Relaxed structures from a DFT study of S substituting for Cu at the (112)[1-10] symmetric tilt grain boundary in θ-CuAl2

They can include metastable forms and reference structures, such as a clean host or a free molecule. Learned potentials proposed many of the starting structures, and made any amorphous part.

A periodic cell (Al92Cu45S), relaxed in r2SCAN with the first 26 atoms held:
138
Lattice="8.4873 4.8752 0 0 9.7504 0 0 0 24.1337" pbc="T T T"
Cu 2.206 10.492 0.028
Al 5.259 6.214 0.235
Cu 5.397 8.657 0.212
Al 5.373 11.349 0.301
Al 1.018 3.475 0.866
Al 1.043 8.431 1.056
Cu 7.33 7.245 1.544
Cu 3.241 7.186 1.645
Cu 7.439 12.091 1.563
Cu 3.236 2.311 1.651
Al 3.938 4.649 1.85
Al 6.684 4.675 1.794
Al 3.839 9.618 1.832
Al 6.823 9.653 1.849
Cu 1.075 7.252 22.241
Cu 5.279 7.357 22.188
Al 4.603 9.841 22.171
Cu 5.276 12.266 22.185
Cu 1.073 2.346 22.286
Al 7.438 8.477 22.813
Al 7.352 13.242 23.09
Al 3.236 3.047 23.456
Al 3.141 7.976 23.458
Al 8.261 5.855 23.911
Al 8.46 10.733 23.936
Cu 2.489 5.522 24.067
Al 1.081 1.104 2.402
Al 1.127 5.877 2.388
Al 5.321 7.29 3.089
Al 5.347 12.129 3.072
Cu 7.448 6.04 3.743
Al 2.419 3.534 3.819
Cu 3.225 6.002 3.809
Al 2.44 8.406 3.813
Al 8.252 8.429 3.778
Cu 3.22 10.898 3.823
Cu 7.49 10.931 3.795
Al 8.256 13.33 3.768
Al 5.346 4.736 4.464
Al 5.361 9.613 4.456
Al 1.093 1.221 5.21
Al 1.119 6.09 5.211
Cu 7.466 4.846 5.848
Al 4 2.383 5.881
Cu 3.228 4.804 5.902
Al 4.006 7.254 5.857
Al 6.71 7.279 5.859
Cu 3.241 9.703 5.882
Cu 7.491 9.714 5.864
Al 6.703 12.161 5.866
Al 1.118 3.553 6.522
Al 1.098 8.45 6.459
Al 5.356 4.904 7.299
Al 5.376 9.778 7.278
Cu 3.251 8.481 7.925
Cu 7.508 8.495 7.932
Al 8.289 11.016 7.907
Cu 3.248 3.605 7.998
Al 2.472 6.087 7.961
Al 8.25 6.099 7.953
Al 2.467 10.934 7.964
Cu 7.459 13.411 7.952
Al 5.371 7.254 8.558
Al 5.377 12.109 8.609
Al 1.126 8.672 9.177
Al 1.129 3.627 9.298
Al 6.791 9.835 9.84
Al 3.933 4.876 10.021
Al 6.677 4.937 9.992
Al 4.019 9.648 10.016
Cu 3.275 2.282 10.068
Cu 3.178 7.332 10.085
Cu 7.441 7.331 10.162
Cu 7.478 12.257 10.164
Al 1.082 6.068 10.486
Al 1.131 1.293 10.769
Al 5.287 6.911 11.289
Al 5.348 11.608 11.356
Al 0.555 8.647 11.716
Al 0.088 3.851 11.83
Cu 6.12 9.227 12.088
Cu 6.693 13.556 12.229
S 3.235 4.796 12.401
Al 3.173 8.113 12.438
Al 3.043 2.469 12.5
Al 7.471 6.166 12.809
Al 7.607 11.162 12.859
Cu 0.933 2.498 13.721
Al 5.073 5.017 13.708
Cu 5.299 7.463 13.694
Al 1.483 5.065 13.823
Cu 1.096 7.479 13.776
Cu 5.304 12.209 13.759
Al 4.501 9.922 13.913
Al 1.803 9.957 13.887
Al 7.339 8.74 14.447
Al 7.427 13.518 14.586
Al 3.185 7.359 15.186
Al 3.132 2.462 15.256
Cu 1.004 3.741 15.841
Al 0.208 1.318 15.879
Cu 5.228 3.76 15.861
Al 0.203 6.226 15.916
Al 6.019 6.225 15.915
Cu 1.026 8.62 15.897
Cu 5.273 8.614 15.905
Al 6.022 11.081 15.918
Al 3.125 5.035 16.506
Al 3.138 9.871 16.551
Al 7.376 8.542 17.298
Al 7.356 13.419 17.341
Al 1.773 2.484 17.947
Cu 1.012 4.919 17.936
Cu 5.243 4.933 17.972
Al 1.781 7.356 17.957
Al 4.487 7.377 17.971
Cu 1.006 9.8 17.955
Cu 5.248 9.819 17.993
Al 4.478 12.257 17.971
Al 7.376 6.197 18.604
Al 7.377 11.057 18.606
Al 3.129 4.85 19.364
Al 3.129 9.73 19.379
Cu 1.003 1.241 20.03
Al 0.201 3.617 19.996
Cu 0.999 6.113 20.021
Al 0.213 8.499 20.023
Al 6.035 3.682 20.053
Cu 5.255 6.148 20.054
Al 6.027 8.565 20.069
Cu 5.254 11.013 20.076
Al 3.127 2.506 20.698
Al 3.13 7.387 20.695
Al 7.379 5.937 21.384
Al 7.391 10.925 21.405
Al 1.724 4.747 21.915
Al 1.761 9.657 21.927
Al 4.54 4.928 22.081

A periodic cell (Al92Cu45S), relaxed in r2SCAN with the first 26 atoms held:
138
Lattice="8.4873 4.8752 0 0 9.7504 0 0 0 24.1337" pbc="T T T"
Cu 2.206 10.492 0.028
Al 5.259 6.214 0.235
Cu 5.397 8.657 0.212
Al 5.373 11.349 0.301
Al 1.018 3.475 0.866
Al 1.043 8.431 1.056
Cu 7.33 7.245 1.544
Cu 3.241 7.186 1.645
Cu 7.439 12.091 1.563
Cu 3.236 2.311 1.651
Al 3.938 4.649 1.85
Al 6.684 4.675 1.794
Al 3.839 9.618 1.832
Al 6.823 9.653 1.849
Cu 1.075 7.252 22.241
Cu 5.279 7.357 22.188
Al 4.603 9.841 22.171
Cu 5.276 12.266 22.185
Cu 1.073 2.346 22.286
Al 7.438 8.477 22.813
Al 7.352 13.242 23.09
Al 3.236 3.047 23.456
Al 3.141 7.976 23.458
Al 8.261 5.855 23.911
Al 8.46 10.733 23.936
Cu 2.489 5.522 24.067
Al 1.083 1.108 2.402
Al 1.131 5.874 2.388
Al 5.322 7.291 3.084
Al 5.346 12.124 3.073
Cu 7.448 6.039 3.733
Al 2.417 3.535 3.817
Cu 3.226 6.005 3.807
Al 2.437 8.406 3.814
Al 8.248 8.421 3.781
Cu 3.216 10.896 3.823
Cu 7.492 10.922 3.794
Al 8.253 13.323 3.759
Al 5.344 4.736 4.453
Al 5.349 9.607 4.459
Al 1.085 1.219 5.209
Al 1.111 6.078 5.217
Cu 7.466 4.832 5.824
Al 6.694 12.15 5.849
Al 3.999 2.378 5.882
Cu 3.223 4.802 5.891
Al 4.004 7.255 5.873
Al 6.71 7.266 5.851
Cu 3.22 9.7 5.879
Cu 7.467 9.704 5.869
Al 1.1 3.548 6.509
Al 1.087 8.439 6.483
Al 5.345 4.899 7.273
Al 5.347 9.778 7.288
Al 2.463 6.065 7.938
Al 8.214 6.09 7.948
Cu 3.201 8.5 7.933
Cu 7.475 8.465 7.946
Al 8.257 10.981 7.907
Cu 7.464 13.391 7.922
Cu 3.239 3.597 7.981
Al 2.427 10.953 7.967
Al 5.331 7.255 8.553
Al 5.365 12.124 8.63
Al 1.075 8.741 9.247
Al 1.111 3.557 9.26
Al 6.735 9.802 9.837
Al 6.593 4.897 9.886
Al 3.943 9.7 9.994
Cu 3.253 2.351 10.115
Al 3.897 4.811 10.05
Cu 3.151 7.334 10.07
Cu 7.452 12.18 10.103
Cu 7.448 7.323 10.229
Al 1.092 6.087 10.432
Al 1.232 1.319 11.047
Al 5.227 6.843 11.264
Al 5.319 11.552 11.396
Al 0.318 3.989 11.783
Al 0.341 8.583 11.754
Cu 6.254 9.052 12.122
Cu 3.092 5.929 12.206
Al 3.153 8.401 12.31
Al 3.178 3.269 12.38
S 6.896 4.687 12.651
Al 7.464 6.814 12.819
Al 7.565 11.12 12.822
Cu 1.127 2.564 13.657
Cu 1.173 7.375 13.666
Cu 5.194 7.46 13.717
Cu 5.223 12.229 13.743
Al 4.585 5.029 13.944
Al 4.532 9.919 13.927
Al 1.806 9.973 13.878
Al 1.739 4.998 13.986
Al 7.37 8.852 14.536
Al 7.413 13.25 14.589
Al 3.149 2.484 15.19
Al 3.167 7.354 15.204
Cu 1.022 8.604 15.825
Al 0.219 1.32 15.854
Cu 0.999 3.702 15.893
Cu 5.283 3.723 15.892
Al 0.244 6.184 15.901
Al 6.049 6.227 15.905
Cu 5.245 8.616 15.922
Al 6.041 11.069 15.923
Al 3.151 5.005 16.553
Al 3.126 9.88 16.572
Al 7.369 8.535 17.318
Al 7.385 13.408 17.344
Al 1.781 2.456 17.942
Cu 1.009 9.779 17.938
Cu 1.029 4.917 17.952
Cu 5.254 4.926 17.981
Al 1.783 7.36 17.952
Al 4.498 7.37 17.985
Cu 5.252 9.82 18.002
Al 4.485 12.249 17.976
Al 7.382 6.185 18.6
Al 7.385 11.053 18.62
Al 3.143 4.85 19.384
Al 3.125 9.728 19.377
Cu 1.003 1.237 20.025
Al 0.208 3.613 20.002
Cu 1.01 6.108 20.027
Al 0.22 8.493 20.013
Al 6.042 3.677 20.062
Cu 5.262 6.147 20.06
Al 6.03 8.565 20.077
Cu 5.256 11.012 20.081
Al 3.126 2.5 20.695
Al 3.132 7.385 20.691
Al 7.381 5.94 21.384
Al 7.395 10.928 21.407
Al 1.723 4.745 21.921
Al 1.755 9.656 21.929
Al 4.541 4.928 22.082

A periodic cell (Al92Cu45S), relaxed in r2SCAN with the first 26 atoms held:
138
Lattice="8.4873 4.8752 0 0 9.7504 0 0 0 24.1337" pbc="T T T"
Cu 2.206 10.492 0.028
Al 5.259 6.214 0.235
Cu 5.397 8.657 0.212
Al 5.373 11.349 0.301
Al 1.018 3.475 0.866
Al 1.043 8.431 1.056
Cu 7.33 7.245 1.544
Cu 3.241 7.186 1.645
Cu 7.439 12.091 1.563
Cu 3.236 2.311 1.651
Al 3.938 4.649 1.85
Al 6.684 4.675 1.794
Al 3.839 9.618 1.832
Al 6.823 9.653 1.849
Cu 1.075 7.252 22.241
Cu 5.279 7.357 22.188
Al 4.603 9.841 22.171
Cu 5.276 12.266 22.185
Cu 1.073 2.346 22.286
Al 7.438 8.477 22.813
Al 7.352 13.242 23.09
Al 3.236 3.047 23.456
Al 3.141 7.976 23.458
Al 8.261 5.855 23.911
Al 8.46 10.733 23.936
Cu 2.489 5.522 24.067
Al 1.09 1.103 2.404
Al 1.139 5.88 2.388
Al 5.325 7.3 3.087
Al 5.341 12.12 3.062
Cu 7.452 6.048 3.723
Al 8.268 13.336 3.746
Al 2.421 3.531 3.822
Cu 3.236 6 3.821
Al 2.45 8.402 3.831
Al 8.255 8.434 3.772
Cu 3.221 10.893 3.832
Cu 7.496 10.94 3.779
Al 5.348 4.722 4.437
Al 5.35 9.622 4.453
Al 1.103 1.224 5.197
Al 1.118 6.108 5.219
Cu 7.476 4.833 5.798
Al 6.702 7.293 5.836
Cu 7.466 9.743 5.829
Al 4.003 2.375 5.899
Cu 3.215 4.79 5.902
Al 4.007 7.233 5.916
Cu 3.245 9.683 5.898
Al 6.704 12.183 5.852
Al 1.076 3.564 6.531
Al 1.121 8.45 6.522
Al 5.366 4.936 7.238
Al 5.358 9.799 7.299
Al 8.314 6.149 7.796
Cu 7.452 8.548 7.914
Al 8.28 11.039 7.892
Cu 7.508 13.454 7.941
Cu 3.227 3.62 8.004
Al 2.455 6.079 7.978
Cu 3.245 8.47 7.994
Al 2.489 10.93 7.972
Al 5.385 7.286 8.646
Al 5.392 12.143 8.602
Al 1.052 3.791 9.301
Al 1.142 8.584 9.351
Al 6.618 5.008 9.789
Al 6.81 9.893 9.867
Al 3.971 9.711 10.015
Cu 3.287 2.396 10.104
Al 3.734 4.816 10.148
Cu 3.182 7.233 10.127
Cu 7.448 12.334 10.18
S 8.407 6.763 10.359
Al 0.958 6.053 10.889
Al 1.762 1.038 11.436
Al 5.328 6.693 11.409
Al 5.323 11.697 11.374
Al 8.134 8.579 11.901
Al 0.154 8.704 11.919
Cu 5.715 9.191 11.893
Cu 6.239 4.285 12.095
Cu 3.044 5.999 12.327
Al 3.157 8.445 12.298
Al 3.133 3.329 12.387
Al 7.39 11.069 13.048
Al 7.35 6.137 13.413
Cu 1.019 2.489 13.622
Cu 1.124 7.354 13.668
Cu 5.212 7.503 13.718
Cu 5.22 12.363 13.72
Al 1.431 4.925 13.757
Al 4.508 10.009 13.948
Al 4.589 5.058 13.957
Al 1.772 9.907 13.988
Al 7.337 8.748 14.549
Al 7.383 13.421 14.519
Al 3.126 2.505 15.172
Al 3.148 7.344 15.187
Al 0.219 1.319 15.908
Cu 1.016 3.709 15.858
Cu 5.25 3.74 15.924
Al 0.257 6.176 15.87
Al 6.016 6.248 15.934
Cu 1.01 8.568 15.869
Cu 5.237 8.646 15.911
Al 6.061 11.106 15.912
Al 3.131 5.02 16.544
Al 3.131 9.9 16.571
Al 7.374 8.544 17.324
Al 7.374 13.401 17.32
Cu 1.019 4.909 17.947
Cu 1.006 9.787 17.941
Al 1.789 2.477 17.954
Cu 5.252 4.944 17.987
Al 1.776 7.347 17.958
Al 4.471 7.394 17.988
Cu 5.256 9.829 18.001
Al 4.484 12.257 17.985
Al 7.383 6.191 18.607
Al 7.386 11.063 18.615
Al 3.137 4.854 19.383
Al 3.129 9.73 19.382
Cu 1.003 1.238 20.026
Al 0.201 3.614 20.003
Cu 1.004 6.114 20.024
Al 0.214 8.498 20.016
Al 6.038 3.685 20.061
Cu 5.262 6.154 20.059
Al 6.029 8.568 20.076
Cu 5.26 11.018 20.082
Al 3.127 2.504 20.698
Al 3.132 7.392 20.694
Al 7.381 5.928 21.387
Al 7.397 10.92 21.411
Al 1.728 4.747 21.915
Al 1.759 9.656 21.927
Al 4.541 4.928 22.081

A periodic cell (Al92Cu45S), relaxed in r2SCAN with the first 26 atoms held:
138
Lattice="8.4873 4.8752 0 0 9.7504 0 0 0 24.1337" pbc="T T T"
Cu 2.206 10.492 0.028
Al 5.259 6.214 0.235
Cu 5.397 8.657 0.212
Al 5.373 11.349 0.301
Al 1.018 3.475 0.866
Al 1.043 8.431 1.056
Cu 7.33 7.245 1.544
Cu 3.241 7.186 1.645
Cu 7.439 12.091 1.563
Cu 3.236 2.311 1.651
Al 3.938 4.649 1.85
Al 6.684 4.675 1.794
Al 3.839 9.618 1.832
Al 6.823 9.653 1.849
Cu 1.075 7.252 22.241
Cu 5.279 7.357 22.188
Al 4.603 9.841 22.171
Cu 5.276 12.266 22.185
Cu 1.073 2.346 22.286
Al 7.438 8.477 22.813
Al 7.352 13.242 23.09
Al 3.236 3.047 23.456
Al 3.141 7.976 23.458
Al 8.261 5.855 23.911
Al 8.46 10.733 23.936
Cu 2.489 5.522 24.067
Al 1.087 1.104 2.398
Al 1.132 5.879 2.388
Al 5.328 7.295 3.083
Al 5.345 12.127 3.068
Cu 7.456 6.041 3.733
Al 2.429 3.538 3.819
Cu 3.233 6.009 3.804
Al 2.44 8.406 3.817
Al 8.258 8.43 3.773
Cu 3.222 10.897 3.822
Cu 7.495 10.935 3.787
Al 8.258 13.329 3.758
Al 5.358 4.735 4.448
Al 5.357 9.619 4.449
Al 1.098 1.226 5.197
Al 1.122 6.102 5.208
Cu 7.483 4.834 5.828
Al 6.707 7.286 5.832
Cu 7.478 9.723 5.844
Al 4.025 2.389 5.866
Cu 3.245 4.819 5.885
Al 4.009 7.252 5.885
Cu 3.234 9.69 5.876
Al 6.716 12.159 5.871
Al 1.115 3.577 6.493
Al 1.108 8.435 6.512
Al 5.386 4.905 7.279
Al 5.354 9.794 7.277
Al 8.263 6.14 7.851
Cu 7.488 8.537 7.907
Al 2.473 10.973 7.904
Al 8.262 11.002 7.939
Cu 7.492 13.386 7.947
Cu 3.261 3.633 7.963
Al 2.475 6.077 7.968
Cu 3.24 8.481 7.95
Al 5.382 7.24 8.596
Al 5.385 12.117 8.621
Al 1.123 3.831 9.268
Al 1.121 8.484 9.305
Al 6.864 4.968 9.891
Al 6.704 9.827 9.865
Al 4.024 4.828 10.029
Al 3.844 9.731 9.97
Cu 3.241 2.427 10.082
Cu 3.303 7.247 10.092
Cu 7.451 7.438 10.101
Cu 7.422 12.21 10.237
Al 1.102 1.229 10.312
Al 1.144 6.162 10.784
Al 5.459 6.675 11.397
Al 5.237 11.494 11.406
Al 0.384 3.765 11.824
Al 0.244 8.808 11.861
Cu 6.269 4.101 12.111
Cu 6.44 8.914 12.151
Al 3.28 3.443 12.306
Cu 3.211 6.027 12.308
Al 3.217 8.425 12.257
S 0.872 1.425 12.677
Al 7.545 11.118 12.797
Al 7.227 6.046 13.517
Cu 1.193 7.378 13.596
Cu 5.225 7.436 13.738
Cu 5.197 12.299 13.728
Al 4.739 9.931 13.799
Al 1.689 4.908 13.872
Al 4.628 5.001 13.994
Al 2.071 9.839 14.125
Al 7.362 8.804 14.528
Al 7.399 13.299 14.498
Al 3.12 2.533 15.176
Al 3.158 7.294 15.206
Cu 0.984 3.672 15.834
Al 0.255 6.158 15.839
Cu 5.277 3.699 15.935
Cu 1.005 8.557 15.854
Cu 5.213 8.638 15.908
Al 6.047 11.067 15.905
Al 0.224 1.302 15.951
Al 5.993 6.243 15.993
Al 3.121 4.98 16.562
Al 3.129 9.895 16.63
Al 7.359 8.534 17.311
Al 7.377 13.381 17.319
Cu 1.002 4.897 17.945
Al 1.764 2.464 17.957
Cu 5.242 4.918 18.002
Al 1.761 7.328 17.963
Al 4.45 7.382 18.008
Cu 1.006 9.758 17.964
Cu 5.251 9.811 18.01
Al 4.46 12.24 17.977
Al 7.386 6.174 18.594
Al 7.38 11.05 18.617
Al 3.128 4.854 19.387
Al 3.124 9.714 19.413
Cu 0.996 1.23 20.039
Al 0.204 3.607 20.01
Cu 0.996 6.099 20.027
Al 0.215 8.488 20.028
Al 6.041 3.673 20.063
Cu 5.269 6.145 20.059
Al 6.033 8.562 20.076
Cu 5.252 11.014 20.076
Al 3.123 2.502 20.696
Al 3.13 7.375 20.705
Al 7.38 5.926 21.39
Al 7.392 10.926 21.411
Al 1.725 4.748 21.919
Al 1.753 9.65 21.938
Al 4.543 4.926 22.082

A periodic cell (Al92Cu45S), relaxed in r2SCAN with the first 26 atoms held:
138
Lattice="8.4873 4.8752 0 0 9.7504 0 0 0 24.1337" pbc="T T T"
Cu 2.206 10.492 0.028
Al 5.259 6.214 0.235
Cu 5.397 8.657 0.212
Al 5.373 11.349 0.301
Al 1.018 3.475 0.866
Al 1.043 8.431 1.056
Cu 7.33 7.245 1.544
Cu 3.241 7.186 1.645
Cu 7.439 12.091 1.563
Cu 3.236 2.311 1.651
Al 3.938 4.649 1.85
Al 6.684 4.675 1.794
Al 3.839 9.618 1.832
Al 6.823 9.653 1.849
Cu 1.075 7.252 22.241
Cu 5.279 7.357 22.188
Al 4.603 9.841 22.171
Cu 5.276 12.266 22.185
Cu 1.073 2.346 22.286
Al 7.438 8.477 22.813
Al 7.352 13.242 23.09
Al 3.236 3.047 23.456
Al 3.141 7.976 23.458
Al 8.261 5.855 23.911
Al 8.46 10.733 23.936
Cu 2.489 5.522 24.067
Al 1.083 1.105 2.405
Al 1.128 5.877 2.39
Al 5.322 7.3 3.086
Al 5.344 12.125 3.068
Cu 7.446 6.042 3.741
Al 2.414 3.538 3.817
Cu 3.227 6.012 3.808
Al 2.438 8.413 3.822
Al 8.247 8.427 3.788
Cu 3.216 10.897 3.826
Cu 7.488 10.929 3.794
Al 8.253 13.329 3.762
Al 5.346 4.733 4.449
Al 5.345 9.614 4.473
Al 1.089 1.227 5.209
Al 1.109 6.092 5.217
Cu 7.467 4.849 5.837
Al 3.993 2.389 5.878
Cu 3.228 4.823 5.882
Al 3.987 7.262 5.899
Al 6.702 7.282 5.869
Cu 3.223 9.692 5.896
Cu 7.464 9.704 5.86
Al 6.697 12.154 5.85
Al 1.083 3.577 6.521
Al 1.111 8.443 6.505
Al 5.347 4.93 7.285
Al 5.349 9.782 7.311
Al 8.249 6.122 7.935
Al 2.418 10.99 7.904
Al 8.296 11.016 7.872
Cu 7.472 13.385 7.905
Cu 3.201 3.643 7.954
Al 2.468 6.088 7.976
Cu 3.243 8.504 8.007
Cu 7.456 8.532 7.974
Al 5.346 12.148 8.554
Al 5.359 7.239 8.657
Al 1.102 3.757 9.339
Al 1.062 8.595 9.276
Al 6.713 4.936 9.844
Al 7.052 9.866 9.971
Cu 3.174 2.451 10.071
Al 3.923 4.816 10.055
Cu 3.184 7.234 10.125
Cu 7.517 7.29 10.138
Al 3.446 9.775 10.092
Cu 7.467 12.296 10.157
Al 1.029 6.152 10.901
Al 1.16 1.399 11.056
Al 5.295 11.951 11.288
Al 5.399 6.733 11.382
S 5.297 9.639 11.428
Al 0.199 8.786 11.855
Al 8.46 8.722 11.95
Cu 6.283 4.281 12.179
Cu 3.167 5.911 12.253
Al 3.08 3.286 12.368
Al 3.068 8.314 12.379
Al 7.431 6.279 13.125
Al 7.456 11.108 13.151
Cu 1.068 2.545 13.672
Cu 1.095 7.407 13.664
Cu 5.265 12.323 13.722
Cu 5.197 7.382 13.764
Al 1.664 5.004 13.918
Al 1.77 9.977 13.878
Al 4.486 9.976 13.935
Al 4.57 4.982 13.999
Al 7.358 8.71 14.511
Al 7.387 13.581 14.508
Al 3.155 2.511 15.147
Al 3.137 7.32 15.215
Cu 1.031 8.613 15.838
Al 0.217 1.317 15.866
Cu 1.002 3.703 15.879
Cu 5.276 3.702 15.935
Al 0.235 6.211 15.874
Al 6.036 6.211 15.923
Cu 5.246 8.622 15.877
Al 6.068 11.087 15.885
Al 3.14 9.912 16.538
Al 3.132 4.993 16.565
Al 7.371 8.534 17.303
Al 7.394 13.414 17.314
Al 1.792 2.474 17.949
Cu 1.011 4.913 17.946
Al 1.78 7.356 17.941
Cu 1.025 9.798 17.927
Cu 5.253 4.935 17.985
Al 4.494 7.377 17.98
Cu 5.262 9.815 17.977
Al 4.491 12.247 17.993
Al 7.382 6.19 18.598
Al 7.386 11.063 18.607
Al 3.138 4.85 19.385
Al 3.137 9.73 19.364
Cu 1.006 1.235 20.022
Al 0.204 3.614 20.002
Cu 1.01 6.115 20.019
Al 0.222 8.5 20.002
Al 6.044 3.681 20.061
Cu 5.261 6.148 20.063
Al 6.03 8.559 20.069
Cu 5.266 11.009 20.074
Al 3.132 2.497 20.694
Al 3.135 7.393 20.688
Al 7.385 5.94 21.382
Al 7.395 10.923 21.405
Al 1.725 4.748 21.916
Al 1.753 9.656 21.93
Al 4.546 4.926 22.083

A periodic cell (Al92Cu45S), relaxed in r2SCAN with the first 26 atoms held:
138
Lattice="8.4873 4.8752 0 0 9.7504 0 0 0 24.1337" pbc="T T T"
Cu 2.206 10.492 0.028
Al 5.259 6.214 0.235
Cu 5.397 8.657 0.212
Al 5.373 11.349 0.301
Al 1.018 3.475 0.866
Al 1.043 8.431 1.056
Cu 7.33 7.245 1.544
Cu 3.241 7.186 1.645
Cu 7.439 12.091 1.563
Cu 3.236 2.311 1.651
Al 3.938 4.649 1.85
Al 6.684 4.675 1.794
Al 3.839 9.618 1.832
Al 6.823 9.653 1.849
Cu 1.075 7.252 22.241
Cu 5.279 7.357 22.188
Al 4.603 9.841 22.171
Cu 5.276 12.266 22.185
Cu 1.073 2.346 22.286
Al 7.438 8.477 22.813
Al 7.352 13.242 23.09
Al 3.236 3.047 23.456
Al 3.141 7.976 23.458
Al 8.261 5.855 23.911
Al 8.46 10.733 23.936
Cu 2.489 5.522 24.067
Al 1.094 1.1 2.41
Al 1.12 5.88 2.388
Al 5.327 7.295 3.077
Al 5.339 12.13 3.076
Cu 7.462 6.046 3.737
Al 2.417 3.538 3.801
Cu 3.227 6.013 3.793
Al 2.446 8.414 3.824
Al 8.254 8.435 3.777
Cu 3.224 10.893 3.838
Cu 7.473 10.938 3.798
Al 8.265 13.331 3.762
Al 5.358 4.749 4.425
Al 5.339 9.608 4.471
Al 1.107 1.23 5.216
Al 1.107 6.108 5.197
Cu 7.494 4.854 5.826
Al 6.702 7.282 5.843
Al 3.983 2.391 5.891
Cu 3.223 4.822 5.856
Al 3.996 7.263 5.882
Cu 3.231 9.681 5.913
Cu 7.454 9.723 5.85
Al 6.673 12.181 5.854
Al 1.1 3.573 6.5
Al 1.119 8.444 6.536
Al 5.36 4.894 7.218
Al 5.327 9.791 7.344
Al 2.448 6.093 7.91
Al 8.373 6.176 7.896
Cu 7.45 8.534 7.918
Al 8.276 11.048 7.872
Cu 7.523 13.438 7.92
Cu 3.194 3.612 7.954
Cu 3.224 8.497 8.031
Al 2.544 10.963 8.038
Al 5.38 12.202 8.519
Al 5.364 7.187 8.564
Al 1.084 4.014 9.265
Al 1.077 8.671 9.404
Al 4.073 4.804 9.811
Al 6.877 5.054 9.854
Al 6.89 9.908 9.876
Cu 3.111 7.17 10.127
Cu 7.479 7.448 10.126
Cu 7.347 12.319 10.121
Al 4.244 9.275 10.183
S 3.03 11.221 10.609
Al 0.953 6.337 11.109
Al 0.787 1.269 11.283
Al 5.365 6.734 11.368
Al 5.414 11.434 11.463
Cu 5.604 4.143 11.741
Al 0.162 3.902 11.846
Cu 3.226 5.505 11.967
Al 8.231 13.576 12.023
Cu 6.137 9.057 12.056
Al 3.163 3.11 12.399
Al 3.097 8.013 12.453
Al 7.309 6.091 13.336
Al 7.412 10.98 13.312
Cu 1.024 2.478 13.636
Cu 0.993 7.406 13.701
Cu 5.238 12.301 13.727
Cu 5.226 7.418 13.76
Al 1.725 5.016 13.873
Al 1.755 9.87 13.858
Al 4.501 9.899 13.875
Al 4.535 5.028 13.979
Al 7.361 8.596 14.515
Al 7.34 13.478 14.61
Al 3.123 2.467 15.157
Al 3.124 7.345 15.226
Cu 1.015 3.689 15.847
Al 0.248 1.288 15.867
Cu 5.234 3.702 15.926
Al 0.22 6.162 15.875
Al 6.04 6.203 15.931
Cu 1.007 8.579 15.882
Cu 5.238 8.61 15.919
Al 6.003 11.054 15.899
Al 3.121 4.994 16.542
Al 3.119 9.882 16.545
Al 7.371 8.524 17.308
Al 7.366 13.393 17.356
Al 1.774 2.464 17.941
Cu 1.006 4.901 17.933
Cu 5.242 4.932 17.984
Al 1.768 7.342 17.954
Al 4.473 7.37 17.989
Cu 1.005 9.782 17.951
Cu 5.242 9.807 17.995
Al 4.464 12.241 17.988
Al 7.376 6.187 18.606
Al 7.378 11.04 18.608
Al 3.129 4.845 19.381
Al 3.123 9.725 19.375
Cu 1 1.239 20.028
Al 0.198 3.611 19.996
Cu 1 6.106 20.019
Al 0.215 8.493 20.025
Al 6.037 3.678 20.06
Cu 5.257 6.145 20.064
Al 6.025 8.56 20.072
Cu 5.256 11.009 20.074
Al 3.127 2.497 20.702
Al 3.128 7.383 20.689
Al 7.38 5.936 21.388
Al 7.392 10.927 21.406
Al 1.724 4.745 21.914
Al 1.768 9.658 21.923
Al 4.534 4.926 22.08
